Relaxed structures: Fm-3m K2PtCl6(111) on F-43m AlSb(110)

4 cells of K2PtCl6(111) on 6 of AlSb(110), with [1-21] along [001]; the film is strained by +4.2% and −4.3% in the plane and +0.2% along its normal. The learned potential PET-MAD placed the film on the substrate, for up to three pairs of terminations. DFT then relaxed up to 6 Å on each side of the interface, with the rest of the substrate held and the rest of the film rigid, and the same atoms of each slab alone.

The interface (66 Al, 96 Cl, 32 K, 16 Pt and 66 Sb atoms), relaxed in r2SCAN+rVV10:
276
Lattice="0 12.3304 0 -13.0783 0 0 0 0 60.48" pbc="T T F"
Sb -10.903 1.735 7.813
Sb -6.543 1.735 7.813
Sb -2.184 1.735 7.813
Sb -10.903 7.9 7.813
Sb -6.543 7.9 7.813
Sb -2.184 7.9 7.813
Al -8.726 0.486 8.623
Al -4.366 0.486 8.623
Al -0.007 0.486 8.623
Al -8.726 6.652 8.623
Al -4.366 6.652 8.623
Al -0.007 6.652 8.623
Al -10.896 3.056 10.141
Al -6.537 3.056 10.141
Al -2.177 3.056 10.141
Al -10.896 9.221 10.141
Al -6.537 9.221 10.141
Al -2.177 9.221 10.141
Sb -13.076 4.606 10.28
Sb -8.717 4.606 10.28
Sb -4.357 4.606 10.28
Sb -13.076 10.772 10.28
Sb -8.717 10.772 10.28
Sb -4.357 10.772 10.28
Al -8.72 0.02 12.439
Al -4.36 0.02 12.439
Al -0.001 0.02 12.439
Sb -10.897 1.57 12.394
Sb -6.538 1.57 12.394
Sb -2.178 1.57 12.394
Al -8.72 6.186 12.439
Al -4.36 6.186 12.439
Al -0.001 6.186 12.439
Sb -10.897 7.736 12.394
Sb -6.538 7.736 12.394
Sb -2.178 7.736 12.394
Al -10.899 3.083 14.596
Al -6.539 3.083 14.596
Al -2.18 3.083 14.596
Sb -8.719 4.624 14.596
Sb -4.359 4.624 14.596
Sb 0 4.624 14.596
Al -10.899 9.248 14.596
Al -6.539 9.248 14.596
Al -2.18 9.248 14.596
Sb -8.719 10.789 14.596
Sb -4.359 10.789 14.596
Sb 0 10.789 14.596
Al -8.719 0 16.776
Al -4.359 0 16.776
Al 0 0 16.776
Sb -10.899 1.541 16.776
Sb -6.539 1.541 16.776
Sb -2.18 1.541 16.776
Al -8.719 6.165 16.776
Al -4.359 6.165 16.776
Al 0 6.165 16.776
Sb -10.899 7.707 16.776
Sb -6.539 7.707 16.776
Sb -2.18 7.707 16.776
Al -10.899 3.083 18.956
Al -6.539 3.083 18.956
Al -2.18 3.083 18.956
Sb -8.719 4.624 18.956
Sb -4.359 4.624 18.956
Sb 0 4.624 18.956
Al -10.899 9.248 18.956
Al -6.539 9.248 18.956
Al -2.18 9.248 18.956
Sb -8.719 10.789 18.956
Sb -4.359 10.789 18.956
Sb 0 10.789 18.956
Al -8.719 0 21.135
Al -4.359 0 21.135
Al 0 0 21.135
Sb -10.899 1.541 21.135
Sb -6.539 1.541 21.135
Sb -2.18 1.541 21.135
Al -8.719 6.165 21.135
Al -4.359 6.165 21.135
Al 0 6.165 21.135
Sb -10.899 7.707 21.135
Sb -6.539 7.707 21.135
Sb -2.18 7.707 21.135
Al -10.899 3.083 23.315
Al -6.539 3.083 23.315
Al -2.18 3.083 23.315
Sb -8.719 4.624 23.315
Sb -4.359 4.624 23.315
Sb 0 4.624 23.315
Al -10.899 9.248 23.315
Al -6.539 9.248 23.315
Al -2.18 9.248 23.315
Sb -8.719 10.789 23.315
Sb -4.359 10.789 23.315
Sb 0 10.789 23.315
Al -13.058 0.019 25.485
Al -4.361 0.018 25.49
Sb -6.567 1.547 25.52
Sb -2.18 1.542 25.497
Sb -10.878 1.564 25.486
Al -13.062 6.159 25.461
Al -4.371 6.163 25.5
Sb -10.906 7.7 25.478
Sb -6.548 7.688 25.48
Sb -2.172 7.692 25.507
Al -8.744 12.32 25.465
Al -8.734 6.149 25.55
Sb -13.069 4.541 27.538
Sb -8.747 10.69 27.541
Al -6.623 3.269 27.606
Al -2.152 9.399 27.592
Sb -4.406 10.756 27.635
Al -2.175 3.007 27.735
Al -10.849 3.051 27.708
Sb -4.339 4.597 27.67
Al -10.895 9.101 27.749
Al -6.562 9.162 27.699
Sb -12.998 10.804 27.683
Sb -8.783 4.774 27.882
Al -0.021 0.463 29.438
Sb -6.62 1.299 29.387
Sb -2.114 7.457 29.412
Al -8.962 12.268 29.644
Al -4.245 0.109 29.675
Al -12.868 6.072 29.682
Al -4.509 6.308 29.705
Sb -10.88 1.715 29.988
Al -8.703 6.531 30.049
Sb -6.493 7.989 30.046
Sb -2.22 1.741 30.073
Sb -10.995 7.881 30.096
Cl -0.358 4.743 31.269
Cl -8.534 11.046 31.347
Cl -4.099 5.331 31.748
Cl -6.419 2.216 31.774
Cl -4.672 11.523 31.752
Cl -2.274 8.313 31.855
Cl -8.243 5.509 32.238
K -9.967 2.8 33.107
Cl -9.133 8.604 33.143
Cl -11.015 11.959 33.141
Pt -6.239 0.335 33.152
Cl -11.319 5.928 33.227
Pt -2.58 6.431 33.228
Cl -1.247 11.602 33.25
Cl -13.007 2.333 33.27
K -5.421 8.315 33.325
K -12.237 9.046 33.26
K -3.131 1.885 33.521
Pt -9.303 6.565 34.226
Pt -12.718 0.407 34.539
Cl -7.763 1.281 34.551
Cl -6.063 10.934 34.634
Cl -2.885 4.697 34.681
Cl -1.168 7.352 34.763
Cl -7.304 7.093 35.3
Cl -9.339 4.58 35.477
Cl -11.142 1.519 35.838
K -9.17 10.883 35.786
Cl -1.3 1.206 35.947
K -12.786 4.548 35.852
Cl -10.474 7.64 35.892
Cl -12.473 10.829 35.861
Cl -4.335 7.865 36.038
Cl -4.625 1.577 36.054
K -5.859 4.411 36.057
K -3.047 10.777 36.068
K -12.61 0.566 38.639
K -6.071 0.566 38.639
K -9.34 6.732 38.639
K -2.801 6.732 38.639
Cl -9.344 0.411 38.705
Cl -2.805 0.411 38.705
Cl -10.978 3.697 38.699
Cl -7.681 3.676 38.69
Cl -4.438 3.697 38.699
Cl -1.142 3.676 38.69
Cl -12.614 6.576 38.705
Cl -6.075 6.576 38.705
Cl -10.951 9.841 38.69
Cl -4.412 9.841 38.69
Cl -7.708 9.862 38.699
Cl -1.169 9.862 38.699
Pt -12.608 4.666 40.043
Pt -6.069 4.666 40.043
Pt -9.339 10.831 40.043
Pt -2.8 10.831 40.043
K -9.337 2.598 41.445
K -2.798 2.598 41.445
Cl -12.603 2.757 41.381
Cl -6.064 2.757 41.381
Cl -7.703 5.634 41.384
Cl -1.164 5.634 41.384
Cl -10.993 5.654 41.394
Cl -4.454 5.654 41.394
K -12.607 8.763 41.445
K -6.067 8.763 41.445
Cl -9.334 8.922 41.381
Cl -2.795 8.922 41.381
Cl -10.973 11.799 41.384
Cl -7.723 11.819 41.394
Cl -4.434 11.799 41.384
Cl -1.184 11.819 41.394
K -12.61 4.677 44.229
K -6.071 4.677 44.229
K -9.34 10.842 44.229
K -2.801 10.842 44.229
Cl -10.951 1.621 44.281
Cl -7.708 1.642 44.29
Cl -4.412 1.621 44.281
Cl -1.169 1.642 44.29
Cl -9.344 4.521 44.296
Cl -2.805 4.521 44.296
Cl -10.978 7.807 44.29
Cl -7.681 7.786 44.281
Cl -4.438 7.807 44.29
Cl -1.142 7.786 44.281
Cl -12.614 10.686 44.296
Cl -6.075 10.686 44.296
Pt -9.339 2.611 45.633
Pt -2.8 2.611 45.633
Pt -12.608 8.776 45.633
Pt -6.069 8.776 45.633
K -12.607 0.543 47.035
K -6.067 0.543 47.035
Cl -9.334 0.702 46.972
Cl -2.795 0.702 46.972
Cl -10.973 3.579 46.974
Cl -7.723 3.599 46.984
Cl -4.434 3.579 46.974
Cl -1.184 3.599 46.984
K -9.337 6.708 47.035
K -2.798 6.708 47.035
Cl -12.603 6.867 46.972
Cl -6.064 6.867 46.972
Cl -7.703 9.744 46.974
Cl -1.164 9.744 46.974
Cl -10.993 9.764 46.984
Cl -4.454 9.764 46.984
K -9.343 2.569 49.808
K -2.804 2.569 49.808
K -12.612 8.734 49.808
K -6.073 8.734 49.808
Cl -12.618 2.396 49.914
Cl -6.079 2.396 49.914
Cl -10.934 5.681 49.86
Cl -7.711 5.718 49.878
Cl -4.394 5.681 49.86
Cl -1.172 5.718 49.878
Cl -9.349 8.562 49.914
Cl -2.81 8.562 49.914
Cl -7.664 11.846 49.86
Cl -1.125 11.846 49.86
Cl -10.98 11.883 49.878
Cl -4.441 11.883 49.878
Pt -12.609 0.487 51.26
Pt -6.07 0.487 51.26
Pt -9.339 6.652 51.26
Pt -2.8 6.652 51.26
K -12.603 4.577 52.384
K -6.064 4.577 52.384
K -9.333 10.742 52.384
K -2.794 10.742 52.384
Cl -7.713 1.441 52.6
Cl -1.174 1.441 52.6
Cl -11.004 1.475 52.621
Cl -4.464 1.475 52.621
Cl -9.33 4.713 52.565
Cl -2.79 4.713 52.565
Cl -10.983 7.606 52.6
Cl -7.734 7.64 52.621
Cl -4.444 7.606 52.6
Cl -1.195 7.64 52.621
Cl -12.599 10.878 52.565
Cl -6.06 10.878 52.565

The strained slab of Fm-3m K2PtCl6(111) alone (96 Cl, 32 K and 16 Pt atoms), relaxed in r2SCAN+rVV10:
144
Lattice="0 12.3304 0 -13.0783 0 0 0 0 33.6" pbc="T T F"
Cl -7.922 5.715 6.979
Cl -1.383 5.716 6.98
Cl -7.517 11.911 7.006
Cl -0.977 11.916 7.003
Cl -12.656 2.6 7.141
Cl -6.117 2.596 7.137
Cl -9.266 8.759 7.127
Cl -2.726 8.759 7.126
Cl -11.164 6.024 7.246
Cl -4.625 6.025 7.246
Cl -10.809 12.161 7.232
Cl -4.27 12.158 7.235
K -9.413 2.792 7.323
K -2.873 2.79 7.323
K -12.513 8.988 7.321
K -5.973 8.991 7.323
Pt -12.598 0.671 8.449
Pt -6.059 0.67 8.45
Pt -9.343 6.832 8.438
Pt -2.805 6.834 8.439
Cl -7.823 1.505 9.725
Cl -1.283 1.504 9.726
Cl -7.549 7.637 9.694
Cl -1.01 7.638 9.695
Cl -9.41 4.934 9.797
Cl -2.872 4.935 9.797
Cl -12.547 11.099 9.803
Cl -6.007 11.101 9.808
Cl -11.147 1.747 9.922
Cl -4.608 1.75 9.92
K -12.675 4.696 9.876
K -6.137 4.694 9.874
Cl -10.76 7.938 9.923
Cl -4.221 7.94 9.922
K -9.271 10.882 9.879
K -2.731 10.88 9.878
Cl -9.344 0.437 12.727
Cl -2.805 0.437 12.727
K -12.61 0.593 12.661
K -6.07 0.593 12.661
Cl -10.977 3.723 12.721
Cl -7.681 3.703 12.712
Cl -4.438 3.723 12.721
Cl -1.142 3.703 12.712
Cl -12.614 6.602 12.727
Cl -6.074 6.602 12.727
K -9.34 6.758 12.661
K -2.801 6.758 12.661
Cl -10.951 9.868 12.712
Cl -7.708 9.889 12.721
Cl -4.412 9.868 12.712
Cl -1.169 9.889 12.721
Pt -12.608 4.692 14.065
Pt -6.069 4.692 14.065
Pt -9.338 10.857 14.065
Pt -2.799 10.857 14.065
Cl -12.603 2.783 15.403
Cl -6.064 2.783 15.403
Cl -10.993 5.681 15.416
Cl -7.703 5.66 15.406
Cl -4.454 5.681 15.416
Cl -1.164 5.66 15.406
Cl -9.333 8.948 15.403
Cl -2.794 8.948 15.403
Cl -10.973 11.826 15.406
Cl -7.723 11.846 15.416
Cl -4.434 11.826 15.406
Cl -1.184 11.846 15.416
K -9.337 2.624 15.467
K -2.798 2.624 15.467
K -12.606 8.789 15.467
K -6.067 8.789 15.467
Cl -10.951 1.648 18.303
Cl -4.412 1.648 18.303
Cl -7.708 1.668 18.312
Cl -1.169 1.668 18.312
Cl -9.344 4.547 18.318
Cl -2.805 4.547 18.318
K -12.61 4.703 18.252
K -6.07 4.703 18.252
Cl -10.977 7.833 18.312
Cl -7.681 7.813 18.303
Cl -4.438 7.833 18.312
Cl -1.142 7.813 18.303
Cl -12.614 10.712 18.318
Cl -6.074 10.712 18.318
K -9.34 10.868 18.252
K -2.801 10.868 18.252
Pt -9.338 2.637 19.656
Pt -2.799 2.637 19.656
Pt -12.608 8.802 19.656
Pt -6.069 8.802 19.656
Cl -9.333 0.728 20.994
Cl -2.794 0.728 20.994
Cl -10.973 3.605 20.997
Cl -7.723 3.626 21.007
Cl -4.434 3.605 20.997
Cl -1.184 3.626 21.007
Cl -12.603 6.893 20.994
Cl -6.064 6.893 20.994
Cl -10.993 9.791 21.007
Cl -7.703 9.771 20.997
Cl -4.454 9.791 21.007
Cl -1.164 9.771 20.997
K -12.606 0.569 21.057
K -6.067 0.569 21.057
K -9.337 6.734 21.057
K -2.798 6.734 21.057
K -9.342 2.595 23.83
K -2.803 2.595 23.83
K -12.612 8.76 23.83
K -6.073 8.76 23.83
Cl -12.618 2.423 23.936
Cl -6.079 2.423 23.936
Cl -10.933 5.707 23.882
Cl -7.711 5.744 23.9
Cl -4.394 5.707 23.882
Cl -1.171 5.744 23.9
Cl -9.349 8.588 23.936
Cl -2.809 8.588 23.936
Cl -10.98 11.909 23.9
Cl -7.664 11.873 23.882
Cl -4.441 11.909 23.9
Cl -1.125 11.873 23.882
Pt -12.609 0.514 25.282
Pt -6.07 0.514 25.282
Pt -9.339 6.679 25.282
Pt -2.8 6.679 25.282
K -12.603 4.604 26.406
K -6.064 4.604 26.406
K -9.333 10.769 26.406
K -2.794 10.769 26.406
Cl -11.003 1.501 26.643
Cl -7.713 1.468 26.622
Cl -4.464 1.501 26.643
Cl -1.174 1.468 26.622
Cl -9.329 4.739 26.587
Cl -2.79 4.739 26.587
Cl -10.983 7.633 26.622
Cl -4.444 7.633 26.622
Cl -7.734 7.667 26.643
Cl -1.195 7.667 26.643
Cl -12.599 10.904 26.587
Cl -6.06 10.904 26.587
